Relaxed structures from a DFT study of gaseous InMe2(SiH3); name: dimethyl(silyl)indium

They can include metastable forms and fragments. An ion may have rearranged or come apart. Learned potentials proposed many of the starting structures.

The neutral form of InMe2(SiH3) (2 C, 9 H, 1 In and 1 Si atoms, singlet), relaxed in ωB97X-D3(BJ):
13
pbc="F F F"
In -0.04 0.065 -0.097
C 0.443 -0.95 -1.932
H -0.382 -0.86 -2.657
H 1.33 -0.477 -2.387
H 0.668 -2.015 -1.78
C -1.039 1.963 -0.257
H -0.482 2.629 -0.937
H -1.153 2.467 0.713
H -2.041 1.82 -0.694
Si 0.572 -0.977 2.147
H 0.278 -0.096 3.313
H 2.023 -1.319 2.208
H -0.178 -2.25 2.359

The cation of InMe2(SiH3) (2 C, 9 H, 1 In and 1 Si atoms, charge +1, doublet), relaxed in ωB97X-D3(BJ):
13
pbc="F F F"
In -0.255 0.274 -0.632
C 0.487 -1.248 -1.872
H 0.139 -1.084 -2.903
H 1.587 -1.235 -1.848
H 0.128 -2.223 -1.513
C -1.234 2.005 0.037
H -0.499 2.691 0.482
H -1.982 1.734 0.796
H -1.732 2.496 -0.812
Si 0.77 -0.754 1.873
H 0.701 0.379 2.82
H 2.125 -1.213 1.5
H -0.235 -1.822 2.072

The anion of InMe2(SiH3) (2 C, 9 H, 1 In and 1 Si atoms, charge -1, doublet), relaxed in ωB97X-D3(BJ):
13
pbc="F F F"
In -0.796 -0.286 -0.047
C 0.165 -1.087 -1.88
H -0.466 -0.906 -2.768
H 1.137 -0.587 -2.046
H 0.347 -2.173 -1.806
C -1.009 1.912 -0.269
H -0.02 2.37 -0.456
H -1.434 2.376 0.638
H -1.665 2.161 -1.12
Si 0.67 -0.831 2.034
H 0.103 -0.348 3.345
H 2.088 -0.299 2.088
H 0.878 -2.303 2.287
